Relaxed surfaces of CsMo35P28Sb14 (P-6)

Miller indices refer to the conventional cell with roughly a = 8.6 Å, c = 23.5 Å. A slab's termination, or an adsorbate's site, needn't be the most stable one. Unless it was free, the lattice is the bulk crystal's, which may come from another functional.

A (0001) slab (2 Cs, 70 Mo, 56 P and 28 Sb atoms), relaxed in r2SCAN+rVV10:
156
Lattice="8.5561 0 0 0 14.8196 0 0 0 39.9417" pbc="T T F"
Cs 0.003 0.003 8.367
Sb 3.059 3.892 11.55
Sb 8.555 4.953 11.548
Sb 5.501 6.005 11.546
Sb 2.446 7.057 11.545
Sb 7.946 8.114 11.545
Sb 4.889 9.169 11.545
Sb 1.835 10.219 11.548
Sb 3.662 0.71 11.558
Sb 0.614 1.785 11.599
Sb 6.11 2.832 11.555
Sb 7.333 11.282 11.553
Sb 4.279 12.337 11.552
Sb 1.232 13.391 11.598
Sb 6.705 14.462 11.599
Mo 0 0 13.649
Mo 5.492 1.065 13.642
Mo 2.451 2.126 13.644
Mo 7.941 3.19 13.645
Mo 4.891 4.24 13.642
Mo 1.833 5.298 13.644
Mo 7.334 6.354 13.644
Mo 4.278 7.41 13.645
Mo 1.222 8.463 13.644
Mo 6.722 9.524 13.642
Mo 3.668 10.578 13.643
Mo 0.612 11.631 13.645
Mo 6.108 12.691 13.644
Mo 3.063 13.758 13.644
P 3.664 0.706 15.187
P 0.611 1.77 15.187
P 6.11 2.827 15.187
P 3.057 3.889 15.188
P 0.001 4.947 15.189
P 5.501 6.001 15.187
P 2.446 7.058 15.188
P 7.945 8.116 15.188
P 4.89 9.171 15.187
P 1.836 10.226 15.188
P 7.334 11.286 15.187
P 4.276 12.343 15.188
P 1.223 13.403 15.187
P 6.718 14.465 15.186
Mo 0 0 16.798
Mo 5.499 1.06 16.798
Mo 2.445 2.12 16.799
Mo 7.944 3.18 16.8
Mo 4.889 4.238 16.801
Mo 1.834 5.296 16.803
Mo 7.334 6.353 16.803
Mo 4.279 7.41 16.803
Mo 1.223 8.466 16.803
Mo 6.723 9.524 16.802
Mo 3.668 10.581 16.802
Mo 0.612 11.639 16.8
Mo 6.111 12.699 16.799
Mo 3.056 13.759 16.799
P 3.666 0.706 18.376
P 0.611 1.765 18.376
P 6.111 2.824 18.379
P 3.056 3.883 18.381
P 0 4.941 18.383
P 5.501 5.999 18.384
P 2.445 7.057 18.385
P 7.945 8.115 18.384
P 4.89 9.173 18.384
P 1.834 10.231 18.382
P 7.334 11.29 18.38
P 4.278 12.348 18.379
P 1.222 13.407 18.376
P 6.722 14.466 18.375
Mo 0 0 19.968
Mo 5.5 1.058 19.968
Mo 2.445 2.117 19.969
Mo 7.945 3.175 19.97
Mo 4.889 4.234 19.972
Mo 1.834 5.293 19.973
Mo 7.333 6.351 19.974
Mo 4.278 7.41 19.974
Mo 1.222 8.468 19.974
Mo 6.723 9.527 19.973
Mo 3.667 10.585 19.972
Mo 0.611 11.644 19.97
Mo 6.112 12.702 19.969
Mo 3.055 13.761 19.968
P 3.667 0.705 21.558
P 0.612 1.763 21.558
P 6.112 2.821 21.56
P 3.056 3.88 21.562
P 0 4.938 21.563
P 5.5 5.997 21.566
P 2.444 7.057 21.567
P 7.944 8.116 21.565
P 4.889 9.174 21.566
P 1.833 10.233 21.563
P 7.334 11.292 21.561
P 4.278 12.351 21.559
P 1.223 13.409 21.558
P 6.723 14.467 21.557
Mo 0.001 0 23.138
Mo 5.501 1.056 23.139
Mo 2.445 2.115 23.14
Mo 7.946 3.171 23.14
Mo 4.89 4.23 23.142
Mo 1.833 5.289 23.143
Mo 7.334 6.349 23.143
Mo 4.278 7.41 23.144
Mo 1.221 8.47 23.144
Mo 6.723 9.53 23.143
Mo 3.666 10.589 23.142
Mo 0.611 11.647 23.14
Mo 6.112 12.705 23.139
Mo 3.056 13.763 23.139
P 3.667 0.706 24.754
P 0.612 1.761 24.754
P 6.114 2.816 24.754
P 3.056 3.876 24.754
P 8.554 4.933 24.754
P 5.501 5.993 24.755
P 2.44 7.056 24.756
P 7.942 8.116 24.754
P 4.889 9.18 24.755
P 1.832 10.237 24.755
P 7.335 11.299 24.754
P 4.279 12.357 24.753
P 1.223 13.411 24.754
P 6.724 14.468 24.754
Mo 0 0 26.297
Mo 5.5 1.054 26.297
Mo 2.444 2.114 26.299
Mo 7.946 3.168 26.298
Mo 4.89 4.221 26.297
Mo 1.83 5.282 26.297
Mo 7.341 6.348 26.298
Mo 4.278 7.41 26.293
Mo 1.214 8.475 26.299
Mo 6.729 9.536 26.297
Mo 3.663 10.6 26.297
Mo 0.613 11.649 26.3
Mo 6.111 12.708 26.298
Mo 3.056 13.764 26.297
Sb 5.51 5.982 28.344
Sb 2.427 7.052 28.343
Sb 4.892 9.195 28.343
Sb 3.668 0.704 28.397
Sb 0.611 1.759 28.397
Sb 6.113 2.81 28.394
Sb 3.055 3.872 28.388
Sb 0.001 4.927 28.39
Sb 7.94 8.119 28.384
Sb 1.832 10.242 28.387
Sb 7.337 11.302 28.392
Sb 4.277 12.363 28.394
Sb 1.223 13.415 28.396
Sb 6.724 14.467 28.397
Cs 4.281 7.413 31.574

A (10-11) slab (2 Cs, 70 Mo, 56 P and 28 Sb atoms), relaxed in r2SCAN+rVV10 with the first 58 atoms held:
156
Lattice="8.5561 0 0 4.278 24.6994 0 0 0 30.5182" pbc="T T F"
Mo 7.339 13.9 12.519
Mo 4.278 17.229 12.456
P 0.612 0.647 13.157
Sb 6.111 4.437 13.245
Sb 8.556 11.473 13.235
P 7.945 21.981 13.211
Mo 2.45 2.227 13.282
P 5.502 15.266 13.321
P 11.001 18.631 13.267
Mo 9.777 23.595 13.349
Mo 4.278 20.254 13.407
Mo 10.387 13.581 13.533
Mo 7.334 16.912 13.466
P 3.665 0.328 14.169
Sb 9.17 4.092 14.231
Sb 3.059 11.158 14.245
P 11.001 21.665 14.221
Mo 5.494 1.909 14.294
P 8.556 14.952 14.329
P 5.5 18.313 14.277
Mo 7.333 19.936 14.417
Mo 4.278 23.278 14.359
Mo 4.891 13.262 14.545
Mo 10.39 16.595 14.476
P 6.72 0.011 15.179
P 5.5 21.347 15.231
Mo 8.556 1.586 15.304
Sb 3.665 3.804 15.26
Sb 6.111 10.839 15.258
P 3.057 14.633 15.337
P 8.556 17.997 15.287
Mo 10.39 19.619 15.427
Mo 7.334 22.96 15.368
Mo 7.943 12.949 15.544
Mo 4.89 16.277 15.487
P 8.556 21.028 16.24
P 5.502 24.393 16.191
Mo 3.061 1.272 16.316
Sb 6.711 3.453 16.265
Sb 9.17 10.558 16.264
P 11.612 17.679 16.296
P 6.113 14.315 16.35
Mo 4.889 19.301 16.437
Mo 10.39 22.642 16.378
Mo 7.945 15.96 16.496
Mo 2.45 12.63 16.553
Cs 8.556 6.792 16.942
P 11.612 20.711 17.25
P 8.556 24.074 17.198
Mo 6.108 0.954 17.33
Sb 1.231 3.134 17.279
Sb 3.665 10.206 17.273
P 6.112 17.361 17.307
P 9.168 13.997 17.356
Mo 7.945 18.983 17.447
Mo 4.89 22.325 17.389
Mo 11.001 15.642 17.505
Mo 5.494 12.312 17.566
P 5.133 0.717 7.836
Sb 1.817 3.729 7.772
Sb 5.491 13.139 7.909
Sb 10.457 12.789 8.245
P 7.68 16.582 8.341
P 4.682 19.822 8.32
Mo 7.274 0.345 8.642
Mo 6.019 21.726 8.62
Mo 9.116 18.378 8.693
Mo 3.513 1.968 8.876
Mo 3.574 14.699 9.114
P 4.155 23.089 9.062
Sb 4.173 4.673 9.239
P 10.39 16.447 9.217
P 7.319 19.849 9.15
Mo 1.708 0.065 9.514
Mo 6.157 2.531 9.509
Mo 6.671 14.918 9.543
Mo 9.125 21.415 9.545
Mo 3.66 18.13 9.56
Sb 7.851 12.466 9.984
P 8.516 1.648 10.144
P 7.417 22.949 10.16
P 4.941 16.262 10.328
P 10.451 19.578 10.262
Mo 9.291 24.599 10.319
Sb 7.871 4.606 10.367
Mo 3.722 21.149 10.419
Mo 1.762 3.212 10.494
Mo 6.779 17.854 10.458
Mo 9.732 14.516 10.559
Sb 2.644 12.105 10.925
P 2.997 1.214 11.173
P 10.418 22.595 11.156
P 7.966 15.894 11.332
P 4.949 19.231 11.283
Mo 12.247 24.199 11.336
Mo 9.794 17.536 11.436
Mo 6.768 20.887 11.37
Mo 4.748 2.804 11.466
Mo 4.256 14.265 11.523
Cs 5.529 8.016 11.852
Sb 5.525 11.869 12.143
P 6.122 0.917 12.17
Sb 2.92 4.94 12.202
P 4.907 22.278 12.199
Mo 7.883 2.501 12.293
P 10.983 15.566 12.336
P 7.962 18.946 12.261
Mo 9.779 20.571 12.399
Mo 6.723 23.891 12.354
P 6.118 20.392 18.247
P 11.616 23.776 18.206
P 3.692 13.735 18.302
P 9.168 17.059 18.322
Mo 7.938 22.001 18.344
Mo 0.59 0.648 18.407
Sb 4.295 2.781 18.423
Sb 6.765 9.819 18.448
Mo 5.527 15.358 18.494
Mo 11.008 18.664 18.452
Mo 8.5 12.053 18.584
P 9.168 20.106 19.213
P 6.083 23.412 19.158
Mo 3.597 0.26 19.317
P 6.707 13.426 19.289
P 3.706 16.773 19.299
Mo 10.975 21.697 19.339
Mo 5.487 18.383 19.417
Sb 7.263 2.449 19.509
Mo 3.087 11.801 19.549
Mo 8.532 15.072 19.474
Sb 4.117 9.334 20.188
P 9.135 23.071 20.194
P 9.851 13.147 20.271
P 3.644 19.789 20.297
Sb 9.474 10.074 20.371
Mo 5.859 11.469 20.412
Mo 3.036 14.807 20.4
Mo 5.503 21.367 20.386
Mo 11.008 24.577 20.384
Sb 1.831 2.201 20.489
P 6.682 16.505 20.462
Mo 8.602 18.099 20.462
Mo 6.059 14.369 21.313
Mo 11.492 17.797 21.319
Mo 8.542 21.001 21.304
P 12.211 22.714 21.273
Mo 5.613 24.259 21.281
Mo 7.921 12.665 21.444
P 4.206 12.957 21.418
P 9.804 16.117 21.364
P 6.683 19.423 21.356
Sb 4.027 0.166 22.062
P 10.035 19.431 22.148
Sb 8.084 1.29 22.344
P 6.801 22.451 22.275
Sb 7.394 10.253 22.431

A (0001) slab (1 Cs, 35 Mo, 28 P and 14 Sb atoms), relaxed in r2SCAN+rVV10 with the first 49 atoms held:
78
Lattice="8.5561 0 0 -4.278 7.4098 0 0 0 36.5887" pbc="T T F"
Mo 0 0 13.447
Mo 5.499 1.058 13.448
Mo 2.445 2.118 13.448
Mo -0.611 3.176 13.448
Mo 4.89 4.233 13.448
Mo 1.834 5.293 13.448
Mo -1.222 6.351 13.448
P 3.667 0.706 15.028
P 0.611 1.764 15.028
P 6.112 2.822 15.028
P 3.056 3.882 15.028
P 0 4.94 15.029
P -3.056 5.998 15.028
P 2.445 7.057 15.028
Mo 0 0 16.618
Mo 5.5 1.059 16.618
Mo 2.445 2.117 16.618
Mo -0.611 3.175 16.618
Mo 4.889 4.234 16.618
Mo 1.834 5.293 16.618
Mo -1.223 6.351 16.618
P 3.667 0.706 18.207
P 0.611 1.764 18.208
P 6.112 2.822 18.207
P 3.056 3.882 18.207
P 0 4.94 18.207
P -3.056 5.998 18.208
P 2.445 7.057 18.208
Mo 0 0 19.788
Mo 5.499 1.058 19.788
Mo 2.445 2.118 19.788
Mo -0.611 3.176 19.788
Mo 4.89 4.233 19.788
Mo 1.834 5.293 19.788
Mo -1.222 6.351 19.788
P 3.665 0.706 21.4
P 0.612 1.767 21.401
P 6.113 2.821 21.4
P 3.057 3.883 21.4
P 0 4.94 21.399
P -3.054 5.996 21.401
P 2.442 7.057 21.401
Mo 0 0 22.941
Mo 5.494 1.061 22.946
Mo 2.45 2.122 22.946
Mo -0.614 3.181 22.945
Mo 4.891 4.227 22.946
Mo 1.83 5.288 22.945
Mo -1.217 6.351 22.945
Sb 3.667 0.706 8.185
Sb 0.611 1.764 8.185
Sb 6.112 2.823 8.185
Sb 3.056 3.881 8.185
Sb 0 4.94 8.185
Sb -3.056 5.998 8.185
Sb 2.445 7.057 8.185
Mo 0 0 10.291
Mo 5.5 1.058 10.291
Mo 2.445 2.117 10.291
Mo -0.611 3.176 10.291
Mo 4.889 4.234 10.291
Mo 1.833 5.293 10.291
Mo -1.222 6.351 10.291
P 3.667 0.706 11.832
P 0.611 1.765 11.832
P 6.112 2.822 11.832
P 3.056 3.882 11.832
P 0 4.94 11.833
P -3.056 5.998 11.832
P 2.444 7.057 11.832
Sb 3.662 0.708 25.029
Sb 0.617 1.784 24.984
Sb 6.112 2.817 25.029
Sb 3.061 3.884 25.029
Sb 0 4.94 25.031
Sb -3.042 5.984 24.984
Sb 2.425 7.052 24.984
Cs 0 0 28.116

A (11-21) slab (3 Cs, 105 Mo, 84 P and 42 Sb atoms), relaxed in r2SCAN+rVV10 with the first 88 atoms held:
234
Lattice="14.8196 0 0 7.4098 23.947 0 0 0 28.8287" pbc="T T F"
P 12.35 3.94 12.124
P 9.174 0.691 12.155
Sb 15.528 7.635 12.171
Sb 7.054 14.491 12.165
P 10.231 18.149 12.22
P 13.408 21.4 12.188
Mo 4.233 2.245 12.438
Mo 7.41 5.457 12.399
Mo 16.941 16.519 12.549
Mo 20.112 19.736 12.507
Mo 8.468 22.964 12.472
P 9.176 3.833 12.727
P 5.998 0.582 12.756
Sb 12.35 7.528 12.775
Sb 18.702 14.346 12.774
P 7.057 18.04 12.818
P 10.232 21.291 12.79
Mo 1.058 2.137 13.038
Mo 4.227 5.353 13.003
Mo 16.938 19.627 13.109
Mo 20.113 22.855 13.074
Mo 13.761 16.41 13.151
P 5.996 3.724 13.328
P 2.822 0.472 13.358
Sb 9.186 7.383 13.373
Cs 7.41 10.827 13.374
Sb 15.528 14.238 13.37
P 18.703 17.931 13.423
P 7.057 21.181 13.391
Mo 12.702 2.027 13.64
Mo 15.88 5.245 13.596
Mo 10.59 16.303 13.745
Mo 13.761 19.518 13.71
Mo 16.937 22.746 13.675
P 2.821 3.614 13.929
P 14.467 0.363 13.959
Sb 5.99 7.273 13.98
Sb 12.35 14.126 13.973
P 15.525 17.822 14.021
P 18.701 21.073 13.993
Mo 9.528 1.918 14.242
Mo 12.698 5.134 14.201
Mo 7.41 16.197 14.349
Mo 10.585 19.409 14.311
Mo 13.761 22.637 14.276
P 14.466 3.506 14.527
P 11.291 0.254 14.56
Sb 2.82 7.198 14.578
Sb 9.186 14.052 14.584
P 12.35 17.714 14.625
P 15.525 20.964 14.593
Mo 6.351 1.809 14.843
Mo 9.532 5.024 14.811
Mo 7.41 19.299 14.912
Mo 10.585 22.528 14.878
Mo 19.047 16.083 14.951
P 11.293 3.395 15.132
P 8.116 0.144 15.161
Sb 14.463 7.058 15.163
Sb 5.99 13.942 15.191
P 9.176 17.603 15.227
P 12.35 20.855 15.195
Mo 3.176 1.699 15.444
Mo 6.351 4.914 15.412
Mo 15.88 15.975 15.544
Mo 19.053 19.19 15.514
Mo 7.41 22.418 15.479
P 8.116 3.287 15.73
P 4.94 0.035 15.763
Sb 11.292 6.979 15.784
Sb 17.639 13.801 15.777
P 5.996 17.493 15.828
P 9.174 20.745 15.796
Mo 14.82 1.591 16.045
Mo 3.181 4.807 16.006
Mo 12.698 15.866 16.15
Mo 15.878 19.081 16.114
Mo 19.054 22.309 16.08
P 4.94 3.176 16.333
Sb 8.118 6.871 16.381
Sb 14.463 13.727 16.374
P 17.641 17.385 16.429
P 20.818 20.636 16.397
P 9.174 23.874 16.365
Mo 11.643 1.481 16.647
Mo 14.82 4.693 16.608
Mo 12.702 18.972 16.717
Mo 15.878 22.2 16.681
Sb 7.703 15.21 7.788
Sb 3.903 5.733 8.125
Mo 11.784 2.926 8.544
P 1.753 4.42 8.544
P 12.993 0.922 8.623
Sb 16.991 7.951 8.615
Sb 11.238 14.834 8.64
Mo 12.732 20.399 8.619
Mo 15.974 23.633 8.558
P 14.079 18.503 8.683
P 17.249 21.677 8.655
P 13.606 4.324 8.831
Mo 14.876 6.225 8.864
Mo 9.499 16.856 9.014
P 10.333 1.155 9.098
Mo 8.563 2.813 9.089
Sb 16.199 14.919 9.13
Mo 9.593 20.28 9.143
P 14.531 21.868 9.101
Mo 12.767 23.532 9.114
P 11.322 18.556 9.167
Mo 11.893 5.966 9.287
Sb 13.345 8.35 9.365
Mo 6.476 16.986 9.401
P 10.26 4.358 9.581
Sb 4.94 14.709 9.63
P 7.046 1.119 9.699
Mo 5.333 2.771 9.671
Mo 9.545 23.459 9.713
P 8.096 18.603 9.781
Mo 6.334 20.171 9.751
P 11.252 21.835 9.753
Mo 8.64 5.977 9.903
Sb 10.324 8.135 10.107
Mo 17.939 16.734 10.125
Mo 2.133 2.656 10.193
P 7.074 4.259 10.243
Mo 14.842 17.001 10.216
Mo 17.958 20.153 10.242
Mo 21.143 23.375 10.21
P 3.869 1.02 10.278
P 19.653 18.409 10.33
P 8.072 21.699 10.316
Mo 5.378 5.877 10.412
Mo 13.712 2.562 10.642
Mo 2.185 5.783 10.598
Sb 7.019 8.017 10.72
Mo 14.772 20.06 10.72
Mo 17.953 23.267 10.684
Cs 16.261 11.315 10.805
Sb 13.523 14.656 10.814
Mo 11.682 16.824 10.824
P 0.648 0.926 10.945
P 3.858 4.12 10.977
P 16.509 18.395 11.045
P 19.705 21.607 10.994
Mo 13.737 5.71 11.129
Mo 10.566 2.462 11.219
Sb 10.056 14.524 11.224
Mo 14.796 23.183 11.248
Mo 11.613 19.949 11.294
Sb 3.802 7.907 11.383
Mo 8.446 16.77 11.361
P 15.499 4.028 11.53
P 12.306 0.779 11.587
P 16.534 21.496 11.618
P 13.376 18.254 11.658
Mo 7.409 2.357 11.818
Mo 10.541 5.594 11.789
Mo 8.462 19.847 11.9
Mo 11.634 23.083 11.853
Mo 5.314 16.609 11.985
Mo 9.547 15.703 16.785
P 1.752 3.058 16.864
P 20.819 23.768 16.948
P 14.45 17.305 16.964
P 17.64 20.555 16.975
Sb 4.951 6.831 17.062
Sb 11.281 13.5 17.14
Mo 8.441 1.366 17.234
Mo 11.625 4.561 17.224
Mo 9.524 18.874 17.29
Mo 12.679 22.098 17.273
Mo 6.387 15.696 17.364
P 13.425 2.939 17.478
P 17.632 23.662 17.527
Cs 14.013 10.025 17.592
P 11.29 17.192 17.564
P 14.46 20.44 17.553
Sb 16.519 6.665 17.714
Sb 8.012 13.382 17.744
Mo 5.327 1.302 17.795
Mo 8.502 4.49 17.774
Mo 9.56 22.011 17.842
Mo 17.927 15.621 17.939
Mo 6.361 18.792 17.863
P 10.166 2.825 18.099
P 8.138 17.104 18.12
P 11.259 20.343 18.205
P 14.425 23.563 18.151
Mo 5.306 4.353 18.331
Mo 2.145 1.156 18.401
Mo 21.167 21.889 18.444
Mo 14.856 15.52 18.457
Mo 17.955 18.727 18.452
Sb 16.648 13.31 18.645
P 19.68 17.021 18.709
P 7.118 2.817 18.829
Sb 13.137 6.389 18.759
Mo 2.126 4.176 18.898
P 8.166 20.282 18.923
P 11.365 23.509 18.879
Mo 13.748 1.004 18.98
Mo 14.809 18.574 19.018
Mo 17.969 21.798 19.017
Sb 9.937 6.627 19.111
Mo 11.692 15.414 19.104
Sb 5.136 13.984 19.238
P 3.951 2.664 19.397
Sb 6.988 6.207 19.433
P 16.577 16.897 19.431
P 8.166 23.335 19.44
Mo 10.565 0.942 19.534
P 19.772 20.124 19.453
Mo 13.769 3.881 19.626
Mo 11.145 4.285 19.649
Sb 13.517 13.393 19.587
Mo 8.736 15.302 19.598
Mo 11.763 18.455 19.556
Mo 14.797 21.65 19.55
Sb 3.773 6.111 19.893
Mo 7.453 0.82 20.036
P 0.79 2.41 19.958
Sb 10.278 13.114 19.963
P 13.477 16.741 20.025
P 16.569 20.034 20.011
P 19.747 23.239 19.961
Mo 8.579 18.261 20.108
Mo 11.827 21.534 20.069
Mo 6.622 16.666 20.17
P 16.496 23.239 20.512
P 12.239 2.35 20.65
P 10.345 16.815 20.625
P 13.426 19.954 20.584
Sb 15.406 5.756 20.664
Sb 6.891 14.408 21.539

A (11-20) slab (3 Cs, 105 Mo, 84 P and 42 Sb atoms), relaxed in r2SCAN+rVV10 with the first 78 atoms held:
234
Lattice="14.8196 0 0 0 23.5617 0 0 0 28.6146" pbc="T T F"
Mo 5.293 0 12.471
P 10.232 1.589 12.471
Mo 5.293 3.17 12.471
P 10.231 4.782 12.472
Mo 5.288 6.327 12.468
Sb 10.23 8.425 12.47
Sb 10.23 15.136 12.47
Mo 5.288 17.234 12.468
P 10.231 18.779 12.472
Mo 5.293 20.392 12.471
P 10.232 21.972 12.471
Mo 2.117 0 13.082
P 7.057 1.59 13.083
Mo 2.118 3.17 13.083
P 7.057 4.783 13.08
Mo 2.122 6.328 13.087
Sb 7.054 8.392 13.071
Sb 7.054 15.17 13.071
Mo 2.122 17.234 13.087
P 7.057 18.778 13.08
Mo 2.118 20.392 13.083
P 7.057 21.972 13.083
Mo 13.761 0 13.693
P 3.882 1.589 13.694
Mo 13.761 3.17 13.693
P 3.883 4.782 13.694
Mo 13.761 6.327 13.699
Sb 3.882 8.425 13.696
Sb 3.882 15.136 13.696
Mo 13.761 17.234 13.699
P 3.883 18.779 13.694
Mo 13.761 20.392 13.693
P 3.882 21.972 13.694
Mo 10.585 0 14.305
P 0.706 1.589 14.304
Mo 10.585 3.17 14.304
P 0.706 4.782 14.302
Mo 10.59 6.327 14.302
Sb 0.708 8.425 14.302
Sb 0.708 15.136 14.302
Mo 10.59 17.234 14.302
P 0.706 18.779 14.302
Mo 10.585 20.392 14.304
P 0.706 21.972 14.304
Mo 7.41 0 14.916
P 12.35 1.589 14.916
Mo 7.41 3.17 14.916
P 12.35 4.781 14.916
Mo 7.41 6.323 14.916
Sb 12.35 8.428 14.916
Cs 7.41 11.781 14.916
Sb 12.35 15.134 14.916
Mo 7.41 17.239 14.916
P 12.35 18.781 14.916
Mo 7.41 20.391 14.916
P 12.35 21.973 14.916
Mo 4.234 0 15.527
P 9.174 1.59 15.527
Mo 4.233 3.17 15.527
P 9.176 4.783 15.528
Mo 4.227 6.328 15.528
Sb 9.186 8.392 15.53
Sb 9.186 15.17 15.53
Mo 4.227 17.234 15.528
P 9.176 18.778 15.528
Mo 4.233 20.392 15.527
P 9.174 21.972 15.527
Mo 1.059 0 16.138
P 5.998 1.59 16.137
Mo 1.058 3.17 16.137
P 5.996 4.783 16.14
Mo 1.061 6.328 16.131
Sb 5.99 8.392 16.147
Sb 5.99 15.17 16.147
Mo 1.061 17.234 16.131
P 5.996 18.778 16.14
Mo 1.058 20.392 16.137
P 5.998 21.972 16.137
Sb 3.046 6.847 7.376
Sb 3.046 16.715 7.376
P 2.376 1.517 8.305
P 2.349 4.657 8.323
Sb 0.539 7.966 8.295
Sb 0.539 15.596 8.295
P 2.349 18.905 8.323
P 2.376 22.045 8.305
Mo 13.089 3.101 8.534
Mo 13.089 20.461 8.534
Mo 13.081 0 8.563
P 0.145 4.619 8.702
Mo 13.189 6.253 8.737
Mo 13.189 17.308 8.737
P 0.145 18.943 8.702
P 0.151 1.538 8.782
P 0.151 22.024 8.782
Mo 9.661 0 9.048
Mo 9.682 3.153 9.044
Sb 11.63 8.497 8.996
Sb 11.63 15.065 8.996
Mo 9.682 20.408 9.044
P 11.48 4.68 9.176
P 11.48 18.882 9.176
P 11.439 1.559 9.339
Mo 9.877 6.378 9.301
Mo 9.877 17.184 9.301
P 11.439 22.002 9.339
Mo 6.419 0 9.62
Mo 6.436 3.207 9.665
Mo 6.436 20.355 9.665
Mo 6.517 6.346 9.826
Sb 8.178 8.532 9.751
Sb 8.178 15.029 9.751
Mo 6.517 17.216 9.826
P 8.202 4.772 9.877
Cs 14.285 11.781 9.886
P 8.202 18.789 9.877
P 8.139 1.585 9.955
P 8.139 21.977 9.955
Mo 3.076 0 10.148
Mo 3.105 3.148 10.117
Mo 3.106 6.278 10.092
Mo 3.106 17.284 10.092
Mo 3.105 20.414 10.117
Sb 4.877 8.44 10.492
Sb 4.877 15.122 10.492
P 4.919 1.582 10.571
P 4.894 4.78 10.599
Mo 14.746 6.249 10.643
Mo 14.746 17.313 10.643
P 4.894 18.782 10.599
P 4.919 21.979 10.571
Mo 0.009 3.161 10.718
Mo 0.009 20.401 10.718
Mo 14.815 0 10.762
Sb 1.712 8.448 11.085
Sb 1.712 15.113 11.085
Mo 11.648 0 11.249
Mo 11.63 3.169 11.234
Mo 11.554 6.34 11.212
Mo 11.554 17.222 11.212
Mo 11.63 20.393 11.234
P 1.729 1.594 11.316
P 1.741 4.765 11.321
P 1.741 18.796 11.321
P 1.729 21.968 11.316
Sb 13.361 8.42 11.698
Sb 13.361 15.141 11.698
Mo 8.471 0 11.826
Mo 8.479 3.174 11.827
Mo 8.423 6.349 11.83
Mo 8.423 17.212 11.83
Mo 8.479 20.388 11.827
P 13.366 1.598 11.894
P 13.354 4.766 11.911
P 13.354 18.795 11.911
P 13.366 21.964 11.894
Mo 12.712 0 16.711
P 2.822 1.576 16.737
Mo 12.748 3.154 16.688
P 2.806 4.756 16.689
Mo 12.724 6.346 16.746
Mo 12.724 17.215 16.746
P 2.806 18.805 16.689
Mo 12.748 20.408 16.688
P 2.822 21.986 16.737
Sb 2.81 8.463 16.862
Sb 2.81 15.099 16.862
Mo 9.513 0 17.286
Mo 9.495 3.14 17.306
P 14.472 4.774 17.31
P 14.472 18.787 17.31
Mo 9.495 20.421 17.306
P 14.474 1.565 17.364
Mo 9.537 6.279 17.419
Mo 9.537 17.282 17.419
P 14.474 21.996 17.364
Sb 14.441 8.423 17.545
Sb 14.441 15.139 17.545
P 11.295 4.724 17.778
P 11.295 18.838 17.778
Mo 6.299 0 17.933
P 11.272 1.589 17.874
P 11.272 21.972 17.874
Mo 6.366 3.135 17.952
Mo 6.374 6.227 17.961
Mo 6.374 17.335 17.961
Mo 6.366 20.427 17.952
Sb 11.138 8.526 18.076
Sb 11.138 15.036 18.076
Mo 3.155 0 18.544
Mo 3.149 3.148 18.512
Mo 3.198 6.226 18.495
Mo 3.198 17.336 18.495
Mo 3.149 20.414 18.512
P 8.113 1.494 18.631
P 8.113 22.068 18.631
P 8.162 4.71 18.684
P 8.162 18.852 18.684
Sb 5.047 8.347 19.044
Sb 5.047 15.215 19.044
Mo 14.769 3.141 19.145
Mo 14.769 20.42 19.145
Mo 14.764 0 19.162
P 4.979 4.753 19.207
Mo 14.754 6.187 19.18
Mo 14.754 17.374 19.18
P 4.979 18.808 19.207
P 4.94 1.592 19.259
P 4.94 21.97 19.259
Cs 0.211 11.781 19.428
Sb 8.25 7.723 19.513
Sb 8.25 15.838 19.513
Mo 11.565 0 19.629
Mo 11.506 3.209 19.615
Mo 11.67 6.218 19.581
Mo 11.67 17.343 19.581
Mo 11.506 20.353 19.615
P 1.739 1.591 19.822
P 1.771 4.762 19.805
Sb 1.755 8.151 19.834
Sb 1.755 15.411 19.834
P 1.771 18.799 19.805
P 1.739 21.971 19.822
Mo 9.243 0 20.196
Mo 9.119 2.996 20.181
Mo 9.119 20.566 20.181
P 13.266 1.632 20.414
Mo 9.645 5.538 20.448
Sb 13.185 8.3 20.398
Sb 13.185 15.262 20.398
Mo 9.645 18.024 20.448
P 13.266 21.93 20.414
P 13.321 4.706 20.487
P 13.321 18.856 20.487
